Relaxed structures from a DFT study of an O vacancy near the interface of amorphous SiO2 on amorphous InGaZnO4 (model 2)

They can include metastable forms and reference structures, such as a clean host or a free molecule. Learned potentials proposed many of the starting structures, and made any amorphous part.

A periodic cell (Ga20In20O149Si35Zn20, charge +2), relaxed in HSE06:
244
Lattice="11 0 0 0 11 0 0 0 26.7144" pbc="T T T"
In 8.286 5.752 0.041
O 1.323 7.001 0.068
O 3.555 9.163 0.124
In 10.973 9.199 0.081
Zn 8.949 1.222 0.242
O 6.961 1.458 0.171
Zn 10.666 3.498 0.576
O 7.222 3.961 0.551
O 6.71 6.939 0.786
Zn 5.867 0.138 0.935
O 6.841 9.501 0.901
O 9.723 10.657 1.028
Ga 2.543 10.607 1.098
Zn 2.786 7.71 1.218
O 9.88 7.951 1.359
Zn 0.009 6.388 1.649
Zn 2.319 2.683 1.687
O 4.216 0.113 1.79
O 9.486 2.497 1.823
O 3.986 6.376 1.783
O 1.514 9.204 1.799
O 0.929 4.219 1.923
O 1.618 0.946 2.116
O 9.086 5.515 2.131
In 8.549 9.286 2.256
Zn 10.561 0.844 2.424
In 7.932 3.636 2.629
In 5.778 6.753 2.659
O 3.378 3.442 3.047
O 1.296 6.806 3.083
In 2.864 5.414 3.266
O 6.607 2.203 3.351
O 7.51 7.794 3.508
Ga 4.524 10.334 3.459
Ga 1.606 8.588 3.622
O 8.926 10.84 3.595
O 6.844 5.214 3.701
O 3.527 8.807 3.714
O 6.334 10.335 3.713
In 0.139 3.725 3.765
Ga 8.606 6.202 3.92
Zn 4.782 2.501 3.978
Zn 1.929 0.867 4.197
O 0.211 1.759 4.204
Ga 7.357 0.82 4.319
O 3.851 0.71 4.476
O 9.334 4.375 4.475
O 4.479 6.339 4.457
O 0.936 10.05 4.582
Zn 10.159 0.26 5.102
O 1.546 4.71 5.15
Zn 6.833 8.909 5.082
Ga 5.784 5.197 5.349
O 9.623 7.143 5.285
O 8.654 1.51 5.517
O 1.819 7.811 5.534
Ga 3.735 7.797 5.487
O 4.594 3.735 5.573
O 5.046 9.098 5.961
O 6.167 1.038 6.165
Ga 2.816 3.668 6.159
In 0.383 6.298 6.201
O 6.66 6.73 6.181
O 2.428 1.856 6.324
In 9.109 3.318 6.424
O 7.103 4.211 6.406
Ga 1.122 9.524 6.434
O 8.167 9.658 6.378
In 4.29 0.171 6.505
O 0.014 0.024 6.86
Ga 9.177 8.233 6.865
Zn 7.896 0.459 7.071
O 3.969 6.8 7.08
O 2.715 9.934 7.249
Zn 6.188 2.707 7.272
O 9.57 5.249 7.315
Ga 0.934 1.498 7.415
O 10.927 3.018 7.436
Ga 7.735 5.756 7.357
O 10.971 8.329 7.42
Zn 5.631 7.806 7.482
O 2.897 4.166 7.909
O 8.071 2.129 8.124
O 1.098 6.077 8.232
O 8.304 7.429 8.274
Ga 3.011 6.001 8.397
O 4.439 0.631 8.592
Zn 10.992 4.483 8.742
Zn 3.348 2.521 8.864
O 5.465 3.072 9.02
O 5.477 8.818 9.035
O 1.689 1.42 9.089
O 7.149 5.318 9.084
Ga 0.637 7.802 9.221
In 3.559 9.716 9.153
O 2.56 7.766 9.587
Ga 8.589 2.619 9.819
O 4.191 5.792 9.847
Ga 8.724 6.168 9.777
Ga 5.65 4.651 9.949
O 0.464 9.534 10.047
O 9.968 1.423 10.1
O 9.431 4.311 10.178
O 10.327 7.02 10.244
Zn 9.887 10.547 10.271
In 5.295 1.35 10.408
Ga 0.698 1.94 10.512
In 6.745 8.737 10.598
O 3.708 2.639 10.828
O 1.01 3.755 10.841
O 7.356 2.069 11.114
O 3.455 10.483 11.071
Ga 3.634 7.049 11.182
O 7.86 7.018 11.207
O 6.009 10.613 11.338
O 8.588 9.656 11.355
Ga 2.71 3.859 11.669
In 1.556 10.046 11.735
O 5.928 4.687 11.771
Zn 10.521 4.589 11.949
O 5.271 7.833 11.927
O 0.867 1.036 12.088
In 9.636 7.874 12.228
O 2.962 5.62 12.255
O 2.669 8.197 12.357
In 7.494 0.329 12.516
Zn 6.946 3.332 12.683
O 10.744 6.242 12.845
In 6.717 6.296 12.847
In 4.283 9.614 12.857
Zn 1.439 6.924 13.22
O 0.221 9.065 13.229
O 2.587 3.346 13.424
O 6.162 1.82 13.526
O 10.328 3.373 13.626
O 8.097 4.67 13.576
O 8.941 0.534 13.827
O 8.137 7.584 13.803
O 2.38 10.446 13.796
In 0.956 2.031 13.895
O 5.598 10.462 14.167
In 3.46 4.988 14.287
O 5.263 6.147 14.407
Si 1.065 9.791 14.452
Si 9.189 4.016 14.62
Si 5.589 0.963 14.789
O 0.13 0.008 15.004
O 2.166 6.403 15.094
Si 9.492 10.888 15.169
O 4.128 1.475 15.255
O 8.302 2.944 15.448
Si 8.136 8.039 15.363
O 8.989 9.39 15.41
O 3.99 8.183 15.534
O 1.636 2.424 15.728
Si 5.266 7.189 15.688
O 1.372 8.795 15.668
O 9.887 4.922 15.783
O 6.561 8.11 15.759
Si 2.498 7.704 16.023
O 6.574 1.096 16.071
Si 3.149 2.369 16.163
O 3.878 3.933 16.164
O 9.153 0.712 16.498
Si 7.963 1.792 16.524
O 8.771 7.087 16.467
O 5.046 6.195 16.938
Si 9.409 5.758 17.095
Si 4.654 4.71 17.431
O 2.554 7.531 17.604
O 3.156 1.938 17.697
O 5.948 3.885 17.822
O 7.942 2.345 18.032
O 8.304 4.964 17.955
O 10.555 6.198 18.142
O 0.743 0.794 18.427
Si 7.4 3.771 18.535
O 3.659 4.793 18.667
Si 2.01 1.775 18.818
Si 2.588 7.923 19.175
O 1.397 3.188 19.291
O 9.858 9.799 19.267
O 3.001 9.457 19.439
Si 10.859 0.058 19.581
Si 10.859 6.568 19.7
O 1.144 7.532 19.753
O 2.884 1.082 19.99
O 3.666 7.041 19.968
O 7.325 3.819 20.137
Si 3.8 5.454 20.149
O 9.945 1.149 20.378
O 9.707 7.449 20.435
O 0.115 5.168 20.49
Si 2.564 10.594 20.516
Si 9.301 9.006 20.61
O 0.969 10.489 20.627
Si 1.25 4.024 20.668
O 5.246 5.24 20.759
O 2.641 4.776 21.033
O 7.715 9.052 20.981
Si 6.483 4.438 21.372
Si 9.399 0.604 21.808
O 0.966 2.94 21.833
O 9.827 9.994 21.848
O 7.781 0.543 21.918
O 3.215 10.47 21.96
O 7.365 5.466 22.217
Si 7.265 10.014 22.233
O 5.877 3.248 22.275
O 5.676 9.869 22.318
O 10.025 1.544 22.96
Si 4.421 10.602 22.992
Si 0.43 2.312 23.202
O 4.892 1.089 23.398
O 9.608 5.011 23.437
O 8.811 7.406 23.381
Si 8.237 5.888 23.499
Si 5.316 2.617 23.621
O 7.85 9.731 23.735
O 1.358 1.26 24.043
O 3.954 3.336 24.193
O 0.424 3.501 24.295
O 3.895 9.892 24.335
O 0.927 6.028 24.386
Si 8.872 8.66 24.395
Si 10.749 4.929 24.539
O 6.449 2.824 24.778
O 7.489 5.637 24.881
O 3.169 7.37 24.926
O 10.305 9.167 24.871
Si 4.01 8.686 25.37
Si 2.061 6.336 25.491
O 5.582 8.321 25.483
Si 1.177 1.303 25.656
Si 3.474 3.499 25.713
O 8.172 8.147 25.809
O 2.797 4.937 25.944
O 10.179 4.974 26.093
O 10.757 1.84 26.221
O 2.363 2.374 26.266
O 1.495 10.84 26.27
Si 6.351 2.909 26.391
Si 6.752 8.265 26.559
O 4.748 3.159 26.697

A periodic cell (Ga20In20O149Si35Zn20, charge +1, net moment 1 μB), relaxed in HSE06:
244
Lattice="11 0 0 0 11 0 0 0 26.7144" pbc="T T T"
In 8.369 5.767 -0.002
In 0.043 9.098 0.013
O 6.978 1.465 0.122
O 3.564 9.107 0.119
Zn 9.012 1.206 0.19
O 7.248 3.967 0.484
Zn 10.728 3.555 0.587
O 6.758 6.94 0.733
Zn 5.882 0.145 0.873
O 6.861 9.505 0.875
O 9.775 10.608 0.952
Ga 2.583 10.574 1.078
Zn 2.716 7.622 1.214
O 9.837 7.898 1.271
Zn 2.38 2.651 1.715
O 4.031 6.332 1.708
O 4.26 0.092 1.776
O 9.516 2.455 1.757
O 1.493 9.237 1.793
O 1 4.144 1.988
O 9.066 5.421 2.026
O 1.663 0.924 2.109
Zn 10.798 6.584 2.242
In 8.582 9.264 2.197
Zn 10.623 0.81 2.349
In 7.926 3.574 2.536
In 5.784 6.776 2.591
O 1.555 6.893 2.937
O 3.522 3.408 3.006
In 2.93 5.344 3.201
O 6.608 2.15 3.265
O 7.516 7.786 3.45
Ga 4.583 10.386 3.476
O 9 10.832 3.519
Ga 1.676 8.672 3.61
O 6.807 5.204 3.658
O 3.577 8.868 3.704
In 0.099 3.698 3.781
Ga 8.54 6.107 3.774
O 6.384 10.328 3.783
Zn 4.85 2.501 4.067
Ga 7.472 0.798 4.152
Zn 1.927 0.873 4.178
O 0.201 1.732 4.189
O 10.123 6.86 4.31
O 9.194 4.191 4.361
O 4.506 6.401 4.412
O 3.84 0.736 4.484
O 0.929 10.09 4.589
Zn 10.123 0.304 5.109
O 1.574 4.709 5.057
Zn 6.918 8.857 5.127
Ga 5.788 5.322 5.353
Ga 3.763 7.851 5.447
O 8.565 1.533 5.478
O 1.836 7.9 5.502
O 4.592 3.817 5.596
In 0.317 6.43 5.934
O 5.028 9.181 5.972
Ga 2.799 3.715 6.145
O 6.757 6.93 6.105
O 5.987 1.236 6.259
O 2.359 1.913 6.341
In 8.947 3.411 6.372
Ga 1.072 9.565 6.434
O 8.145 9.817 6.412
In 4.215 0.223 6.534
O 7.043 4.425 6.484
O 10.965 0.078 6.869
Zn 7.69 0.614 7.039
O 9.545 5.493 6.986
O 4.091 6.783 7
Zn 6.035 2.913 7.251
O 2.651 9.959 7.271
Ga 0.829 1.605 7.4
O 10.793 3.132 7.395
Ga 7.813 6.072 7.381
Zn 5.651 7.933 7.45
O 10.865 8.421 7.475
O 1.232 6.202 7.845
Ga 9.096 9.04 7.751
O 2.879 4.173 7.921
O 8.025 2.246 8.106
Ga 3.067 6.036 8.296
Zn 10.988 4.749 8.415
O 8.065 7.722 8.498
O 4.327 0.648 8.641
Zn 3.254 2.514 8.897
O 7.196 5.375 9.041
O 1.551 1.462 9.082
O 5.433 3.105 9.057
O 5.357 8.798 9.067
Ga 0.57 7.583 9.151
In 3.487 9.701 9.152
O 2.466 7.704 9.571
O 10.425 6.181 9.672
O 4.226 5.837 9.785
Ga 8.507 2.443 9.858
Ga 5.668 4.69 9.918
O 9.887 1.243 10.101
Ga 8.68 5.775 10.067
Zn 9.64 10.348 10.052
In 5.253 1.334 10.396
In 6.779 8.613 10.486
O 0.013 8.959 10.461
Ga 0.572 1.863 10.557
O 9.059 4.035 10.654
O 3.65 2.59 10.85
O 0.927 3.628 11.004
O 3.213 10.45 11.031
O 7.242 1.871 11.117
Ga 3.641 6.999 11.165
O 8.004 6.961 11.292
O 5.824 10.511 11.337
O 8.429 9.624 11.46
Ga 2.645 3.783 11.713
O 6.01 4.689 11.725
In 1.398 9.914 11.774
O 5.313 7.753 11.882
Zn 10.467 4.5 12.034
O 0.768 0.928 12.125
O 2.966 5.563 12.235
In 9.602 8.004 12.334
O 2.699 8.155 12.349
In 7.334 0.194 12.569
Zn 7.008 3.282 12.599
O 10.749 6.313 12.582
In 4.266 9.632 12.73
In 6.735 6.271 12.883
Zn 1.407 6.932 13.199
O 0.248 8.957 13.4
O 2.575 3.324 13.487
O 6.162 1.848 13.563
O 10.31 3.329 13.718
O 8.059 4.612 13.655
O 2.363 10.422 13.813
O 8.819 0.38 13.883
In 0.946 1.975 13.906
O 8.155 7.531 13.891
O 5.564 10.474 14.116
In 3.438 5.007 14.283
O 5.245 6.163 14.416
Si 1.088 9.796 14.55
Si 9.152 3.96 14.689
Si 5.564 0.964 14.786
O 0.092 -0.001 15.025
O 2.128 6.442 15.074
Si 9.457 10.813 15.214
O 4.104 1.467 15.254
Si 8.124 7.993 15.447
O 8.301 2.892 15.547
O 9.059 9.288 15.521
O 3.981 8.174 15.596
Si 5.261 7.193 15.708
O 1.611 2.386 15.751
O 9.866 4.917 15.805
O 6.54 8.141 15.779
O 1.408 8.859 15.808
O 6.532 1.036 16.087
Si 2.489 7.699 16.062
Si 3.133 2.368 16.159
O 3.864 3.937 16.163
O 9.107 0.628 16.548
Si 7.921 1.709 16.571
O 8.644 7.001 16.576
O 5.082 6.176 16.948
Si 9.389 5.702 17.146
Si 4.664 4.694 17.43
O 2.548 7.438 17.633
O 3.171 1.936 17.695
O 5.956 3.86 17.816
O 8.362 4.833 18.019
O 7.869 2.231 18.09
O 10.55 6.185 18.156
O 0.754 0.778 18.413
Si 7.385 3.686 18.565
O 3.675 4.788 18.669
Si 2.019 1.759 18.808
Si 2.576 7.897 19.187
O 1.409 3.179 19.269
O 9.862 9.78 19.251
O 2.995 9.436 19.417
Si 10.864 0.04 19.564
Si 10.855 6.554 19.715
O 1.127 7.535 19.768
O 2.89 1.058 19.98
O 3.646 7.029 20.002
O 7.303 3.754 20.16
Si 3.813 5.444 20.153
O 9.956 1.137 20.355
O 9.691 7.434 20.432
O 0.139 5.154 20.493
Si 2.565 10.569 20.505
Si 9.293 8.997 20.597
O 0.97 10.468 20.609
Si 1.269 3.999 20.657
O 5.276 5.268 20.73
O 2.666 4.738 21.03
O 7.706 9.067 20.956
Si 6.482 4.438 21.372
Si 9.414 0.599 21.791
O 0.989 2.888 21.791
O 9.829 9.985 21.827
O 7.795 0.557 21.888
O 3.206 10.427 21.95
O 7.39 5.457 22.193
Si 7.263 10.034 22.211
O 5.825 3.275 22.261
O 5.674 9.911 22.302
O 10.055 1.524 22.943
Si 4.406 10.616 22.987
Si 0.466 2.29 23.183
O 8.818 7.425 23.328
O 4.827 1.125 23.352
O 9.652 5.032 23.379
Si 8.277 5.897 23.464
Si 5.271 2.641 23.607
O 7.858 9.748 23.702
O 1.396 1.255 24.031
O 3.932 3.388 24.183
O 0.469 3.506 24.23
O 0.972 6.032 24.282
Si 8.893 8.677 24.35
O 3.919 9.928 24.351
Si 10.797 4.934 24.482
O 6.431 2.817 24.735
O 7.541 5.643 24.848
O 3.253 7.373 24.801
O 10.327 9.181 24.81
Si 2.086 6.41 25.388
O 5.616 8.351 25.449
Si 4.035 8.685 25.353
Si 1.222 1.317 25.651
Si 3.469 3.563 25.712
O 8.197 8.171 25.761
O 2.782 5.003 25.926
O 10.232 4.958 26.023
O 10.804 1.869 26.196
O 2.385 2.414 26.256
Si 6.36 2.919 26.35
O 1.556 10.855 26.251
Si 6.784 8.271 26.524
O 1.345 7.197 26.588
O 4.763 3.208 26.664

A periodic cell (Ga20In20O149Si35Zn20, charge +1, net moment 1 μB), relaxed in HSE06:
244
Lattice="11 0 0 0 11 0 0 0 26.7144" pbc="T T T"
In 8.367 5.727 0.021
In 0.041 9.055 0.04
O 6.975 1.426 0.112
O 3.561 9.073 0.123
Zn 9.015 1.157 0.185
O 7.25 3.927 0.5
Zn 10.717 3.515 0.606
O 6.763 6.908 0.755
Zn 5.884 0.119 0.887
O 6.852 9.469 0.902
O 9.773 10.565 0.967
Ga 2.583 10.542 1.082
Zn 2.717 7.587 1.22
O 9.837 7.854 1.31
O 9.501 2.402 1.749
Zn 2.362 2.631 1.715
O 4.027 6.297 1.73
O 4.263 0.038 1.791
O 1.495 9.203 1.802
O 0.98 4.114 2.017
O 1.667 0.895 2.109
O 9.063 5.373 2.054
In 8.572 9.219 2.222
Zn 10.785 6.523 2.278
Zn 10.622 0.781 2.352
In 7.925 3.511 2.552
In 5.782 6.734 2.61
O 1.543 6.855 2.939
O 3.5 3.372 3.024
In 2.918 5.314 3.225
O 6.606 2.084 3.282
O 7.513 7.725 3.491
Ga 4.579 10.319 3.486
O 8.995 10.776 3.539
Ga 1.667 8.619 3.62
O 6.796 5.147 3.662
O 3.564 8.807 3.728
In 0.115 3.683 3.837
Ga 8.537 6.048 3.802
O 6.377 10.254 3.81
Zn 4.837 2.443 4.058
Ga 7.456 0.73 4.186
Zn 1.938 0.84 4.172
O 0.207 1.698 4.187
O 9.181 4.113 4.377
O 4.482 6.342 4.441
O 10.119 6.748 4.404
O 3.849 0.68 4.485
O 0.948 10.048 4.592
Zn 10.149 0.258 5.104
O 1.565 4.693 5.11
Zn 6.881 8.783 5.171
Ga 5.768 5.239 5.337
O 8.573 1.435 5.502
O 1.81 7.826 5.537
Ga 3.733 7.789 5.477
O 4.589 3.748 5.603
O 5.01 9.106 6
In 0.271 6.388 6.106
Ga 2.794 3.674 6.154
O 6.677 6.837 6.152
O 6.009 1.163 6.262
O 2.386 1.861 6.33
In 8.977 3.314 6.369
O 7.054 4.325 6.438
Ga 1.096 9.52 6.433
In 4.223 0.178 6.54
O 8.096 9.713 6.484
O 10.978 0.018 6.875
Zn 7.698 0.535 7.071
O 9.544 5.383 7.125
O 3.981 6.753 7.06
Zn 6.047 2.838 7.264
O 10.829 3.048 7.347
Ga 7.75 5.906 7.345
O 2.663 9.935 7.288
Ga 0.868 1.536 7.394
O 10.893 8.336 7.41
Zn 5.57 7.843 7.505
Ga 9.134 8.945 7.756
O 2.853 4.154 7.917
O 8.027 2.226 8.083
O 1.069 6.103 8.167
Ga 2.988 5.99 8.377
O 8.212 7.512 8.45
O 4.353 0.647 8.648
Zn 10.913 4.545 8.598
Zn 3.287 2.516 8.9
O 1.586 1.482 9.082
O 5.423 3.099 9.056
O 7.16 5.336 9.062
O 5.423 8.821 9.078
Ga 0.652 7.777 9.219
In 3.509 9.725 9.186
O 2.554 7.737 9.576
Ga 8.578 2.641 9.774
O 4.181 5.8 9.835
Ga 8.693 6.171 9.841
Ga 5.653 4.684 9.947
Zn 9.784 10.466 9.926
O 0.472 9.526 10.026
O 9.896 1.396 10.129
O 9.451 4.332 10.111
O 10.318 7.026 10.242
In 5.269 1.36 10.422
Ga 0.613 1.944 10.537
In 6.751 8.75 10.597
O 3.668 2.615 10.862
O 0.987 3.738 10.91
O 7.345 2.115 11.086
O 3.413 10.5 11.095
Ga 3.63 7.048 11.177
O 7.853 7.021 11.264
O 8.606 9.668 11.348
O 6.015 10.632 11.35
Ga 2.689 3.846 11.699
In 1.498 10.069 11.743
O 5.919 4.712 11.774
Zn 10.537 4.622 11.938
O 5.262 7.838 11.929
O 0.843 1.053 12.114
In 9.621 7.915 12.24
O 2.955 5.621 12.258
O 2.65 8.203 12.338
In 7.603 0.372 12.399
Zn 6.906 3.335 12.686
O 10.721 6.269 12.847
In 4.267 9.631 12.842
In 6.696 6.314 12.876
Zn 1.42 6.953 13.208
O 0.213 9.063 13.261
O 6.189 1.771 13.491
O 2.575 3.365 13.464
O 10.307 3.392 13.628
O 8.061 4.674 13.586
O 8.924 0.553 13.846
O 8.128 7.591 13.837
O 2.364 10.451 13.805
In 0.936 2.052 13.909
O 5.521 10.432 14.217
In 3.44 5.02 14.294
O 5.245 6.17 14.435
Si 1.058 9.805 14.474
Si 9.165 4.029 14.618
Si 5.589 0.946 14.764
O 0.118 0.02 15.018
O 2.139 6.431 15.092
O 4.147 1.532 15.223
Si 9.481 10.901 15.178
Si 8.126 8.055 15.39
O 8.979 9.405 15.433
O 8.288 2.959 15.46
O 3.974 8.193 15.579
O 1.629 2.413 15.746
Si 5.254 7.208 15.719
O 1.363 8.823 15.704
O 9.866 4.943 15.775
O 6.553 8.122 15.798
Si 2.477 7.716 16.041
O 6.569 1.09 16.054
Si 3.153 2.379 16.151
O 3.853 3.958 16.175
O 9.149 0.728 16.508
Si 7.947 1.794 16.52
O 8.768 7.11 16.5
O 5.042 6.208 16.967
Si 9.398 5.765 17.098
Si 4.642 4.718 17.439
O 2.522 7.504 17.619
O 3.18 1.919 17.681
O 5.936 3.887 17.816
O 8.292 4.964 17.949
O 7.919 2.341 18.031
O 10.555 6.178 18.145
O 0.766 0.773 18.421
Si 7.388 3.772 18.528
O 3.657 4.791 18.682
Si 2.036 1.754 18.805
Si 2.57 7.909 19.186
O 1.425 3.172 19.272
O 9.882 9.773 19.255
O 2.989 9.443 19.435
Si 10.873 0.042 19.572
Si 10.854 6.542 19.705
O 1.13 7.519 19.773
O 2.909 1.061 19.981
O 3.65 7.036 19.984
O 7.32 3.823 20.127
Si 3.8 5.452 20.163
O 9.948 1.129 20.356
O 9.693 7.424 20.426
O 0.125 5.137 20.481
Si 2.572 10.58 20.521
Si 9.303 8.988 20.596
O 0.977 10.492 20.633
Si 1.265 3.993 20.657
O 5.256 5.264 20.757
O 2.648 4.755 21.04
O 7.715 9.054 20.957
Si 6.486 4.445 21.367
Si 9.416 0.586 21.794
O 0.989 2.882 21.794
O 9.835 9.974 21.829
O 7.798 0.539 21.9
O 3.217 10.433 21.964
O 5.858 3.253 22.247
O 7.381 5.457 22.212
Si 7.272 10.014 22.218
O 5.684 9.885 22.308
O 10.06 1.51 22.946
Si 4.424 10.602 22.997
Si 0.471 2.274 23.185
O 4.858 1.108 23.357
O 9.64 5.001 23.4
O 8.827 7.402 23.351
Si 8.273 5.879 23.485
Si 5.297 2.628 23.598
O 7.867 9.726 23.71
O 1.402 1.237 24.03
O 3.953 3.368 24.175
O 0.47 3.484 24.24
O 0.962 6.008 24.292
Si 8.896 8.656 24.37
O 3.94 9.912 24.362
Si 10.791 4.906 24.498
O 6.451 2.809 24.733
O 3.247 7.357 24.794
O 10.33 9.158 24.835
O 7.538 5.63 24.87
Si 2.087 6.387 25.387
Si 4.037 8.66 25.358
O 5.615 8.312 25.467
Si 1.228 1.291 25.652
Si 3.479 3.539 25.703
O 8.198 8.156 25.782
O 2.794 4.982 25.917
O 10.231 4.925 26.042
O 10.809 1.837 26.202
O 2.388 2.396 26.253
Si 6.366 2.888 26.348
O 1.566 10.831 26.252
Si 6.783 8.24 26.543
O 1.349 7.165 26.594
O 4.769 3.178 26.658

A periodic cell (Ga20In20O149Si35Zn20), relaxed in HSE06:
244
Lattice="11 0 0 0 11 0 0 0 26.7144" pbc="T T T"
In 8.359 5.764 0.024
In 0.035 9.097 0.04
O 6.969 1.456 0.117
O 3.554 9.111 0.118
Zn 9.011 1.2 0.203
O 7.242 3.957 0.488
Zn 10.71 3.559 0.608
O 6.731 6.935 0.721
Zn 5.891 0.155 0.926
O 6.855 9.507 0.876
O 9.774 10.606 0.964
Ga 2.569 10.582 1.098
Zn 2.702 7.623 1.224
O 9.814 7.9 1.281
O 9.497 2.446 1.746
Zn 2.346 2.642 1.745
O 4.011 6.326 1.706
O 4.249 0.09 1.788
O 1.493 9.232 1.804
O 0.98 4.131 2.008
O 9.057 5.406 2.029
O 1.651 0.916 2.135
In 8.563 9.275 2.22
Zn 10.764 6.597 2.285
Zn 10.596 0.811 2.392
In 7.913 3.541 2.556
In 5.763 6.761 2.593
O 1.54 6.895 2.931
O 3.528 3.417 2.979
In 2.909 5.344 3.217
O 6.597 2.117 3.291
O 7.504 7.758 3.42
Ga 4.575 10.368 3.482
O 8.965 10.849 3.525
O 6.783 5.167 3.625
Ga 1.687 8.659 3.632
O 3.585 8.847 3.718
In 0.097 3.702 3.822
Ga 8.511 6.084 3.786
O 6.375 10.3 3.765
Zn 4.827 2.489 4.044
Zn 1.911 0.873 4.249
O 0.177 1.724 4.196
Ga 7.415 0.779 4.263
O 10.103 6.836 4.31
O 9.173 4.174 4.358
O 4.48 6.369 4.415
O 3.844 0.716 4.504
O 0.921 10.069 4.6
Zn 10.098 0.248 5.122
O 1.574 4.716 5.057
Zn 6.954 8.818 5.119
Ga 5.782 5.277 5.334
O 8.592 1.522 5.513
Ga 3.783 7.823 5.48
O 1.853 7.88 5.509
O 4.587 3.78 5.583
In 0.268 6.493 5.985
O 6.761 6.852 6.001
O 5.065 9.144 5.987
Ga 2.794 3.714 6.138
O 6.073 1.154 6.232
O 2.33 1.92 6.303
O 8.207 9.783 6.305
In 8.958 3.392 6.384
In 4.282 0.158 6.53
O 7.043 4.37 6.466
Ga 1.056 9.548 6.457
O 10.99 0.081 6.864
O 9.544 5.466 6.973
O 4.139 6.784 7.034
Zn 7.791 0.547 7.1
Zn 6.088 2.839 7.252
Ga 7.801 6.041 7.338
O 2.662 9.945 7.254
Ga 0.836 1.603 7.4
O 10.791 3.121 7.424
O 10.842 8.382 7.449
Zn 5.758 7.916 7.473
Ga 9.009 9.122 7.845
O 2.885 4.172 7.911
O 1.238 6.193 7.867
O 8.032 2.23 8.13
Ga 3.074 6.037 8.296
O 7.89 7.695 8.339
Zn 10.992 4.747 8.417
O 4.332 0.647 8.615
Zn 3.26 2.516 8.887
O 5.42 3.091 9.032
O 7.208 5.301 9.016
O 1.559 1.468 9.084
Ga 0.542 7.597 9.146
O 5.333 8.803 9.078
In 3.473 9.695 9.143
O 10.382 6.188 9.644
O 2.457 7.71 9.578
O 4.223 5.827 9.79
Ga 8.525 2.431 9.878
Ga 5.666 4.676 9.899
Zn 9.507 10.335 9.876
Ga 8.656 5.741 10.061
O 9.885 1.236 10.169
In 5.255 1.336 10.378
In 6.783 8.664 10.472
O 10.984 8.93 10.5
Ga 0.569 1.857 10.561
O 9.055 4.028 10.691
O 3.664 2.604 10.845
O 0.932 3.629 11.005
O 3.193 10.461 11.016
O 7.231 1.884 11.121
Ga 3.645 7.016 11.153
O 8.002 6.979 11.245
O 5.808 10.54 11.35
O 8.41 9.643 11.503
Ga 2.651 3.791 11.704
O 6.019 4.702 11.712
In 1.377 9.917 11.755
O 5.319 7.77 11.876
Zn 10.478 4.513 12.03
O 0.805 0.941 12.136
O 2.966 5.575 12.226
In 9.627 8.03 12.256
O 2.709 8.169 12.351
In 7.355 0.211 12.562
Zn 7.013 3.297 12.591
O 10.751 6.325 12.573
In 4.262 9.66 12.717
In 6.744 6.299 12.849
Zn 1.401 6.961 13.187
O 0.266 8.958 13.413
O 2.591 3.337 13.485
O 6.176 1.867 13.577
O 10.322 3.345 13.724
O 8.058 4.622 13.662
O 2.381 10.436 13.818
O 8.819 0.438 13.905
In 0.959 1.99 13.901
O 8.182 7.53 13.864
O 5.564 10.486 14.122
In 3.447 5.03 14.259
O 5.257 6.17 14.404
Si 1.105 9.809 14.547
Si 9.157 3.971 14.685
Si 5.578 0.974 14.787
O 0.104 0.01 15.026
O 2.138 6.459 15.07
Si 9.468 10.833 15.211
O 4.118 1.482 15.262
Si 8.145 8 15.412
O 9.061 9.307 15.499
O 8.314 2.905 15.557
O 4 8.18 15.604
Si 5.28 7.197 15.694
O 1.619 2.4 15.751
O 9.871 4.923 15.809
O 6.561 8.141 15.757
O 1.432 8.882 15.817
O 6.542 1.046 16.096
Si 2.504 7.712 16.056
Si 3.142 2.387 16.152
O 3.868 3.956 16.158
O 9.12 0.633 16.56
Si 7.934 1.716 16.571
O 8.669 7.025 16.561
O 5.109 6.184 16.942
Si 9.388 5.718 17.139
Si 4.672 4.707 17.42
O 2.558 7.439 17.629
O 3.177 1.958 17.693
O 5.952 3.861 17.822
O 8.348 4.862 18.015
O 7.883 2.248 18.091
O 10.547 6.187 18.161
O 0.759 0.788 18.41
Si 7.388 3.7 18.561
O 3.682 4.809 18.662
Si 2.025 1.771 18.8
Si 2.581 7.902 19.179
O 1.412 3.187 19.271
O 9.868 9.787 19.251
O 2.999 9.443 19.407
Si 10.869 0.049 19.559
Si 10.86 6.56 19.714
O 1.132 7.542 19.762
O 2.896 1.065 19.97
O 3.649 7.041 20.005
Si 3.82 5.455 20.148
O 7.307 3.768 20.159
O 9.961 1.144 20.352
O 9.701 7.443 20.437
O 0.148 5.162 20.498
Si 2.572 10.577 20.496
Si 9.302 9.005 20.599
O 0.977 10.476 20.603
Si 1.276 4.005 20.66
O 5.281 5.279 20.731
O 2.675 4.744 21.026
O 7.714 9.074 20.959
Si 6.484 4.444 21.375
Si 9.42 0.607 21.789
O 0.999 2.891 21.793
O 9.839 9.996 21.825
O 7.801 0.562 21.885
O 3.218 10.431 21.937
O 7.39 5.46 22.203
Si 7.271 10.04 22.216
O 5.82 3.281 22.26
O 5.683 9.914 22.307
O 10.058 1.537 22.937
Si 4.409 10.618 22.987
Si 0.471 2.297 23.187
O 4.829 1.129 23.343
O 8.811 7.43 23.333
O 9.654 5.038 23.381
Si 8.278 5.899 23.476
Si 5.268 2.646 23.61
O 7.872 9.758 23.702
O 1.394 1.257 24.035
O 3.927 3.386 24.184
O 0.474 3.517 24.226
O 0.97 6.037 24.283
O 3.909 9.93 24.343
Si 8.893 8.678 24.363
Si 10.796 4.939 24.491
O 6.43 2.818 24.733
O 3.252 7.378 24.797
O 10.328 9.174 24.824
O 7.547 5.642 24.859
Si 2.085 6.417 25.39
O 5.611 8.367 25.444
Si 4.028 8.693 25.358
Si 1.215 1.321 25.659
Si 3.463 3.563 25.717
O 8.185 8.175 25.763
O 2.781 5.008 25.92
O 10.227 4.958 26.026
O 10.794 1.877 26.187
O 2.376 2.419 26.256
O 1.551 10.862 26.26
Si 6.357 2.912 26.352
Si 6.773 8.275 26.528
O 1.341 7.204 26.584
O 4.761 3.204 26.658
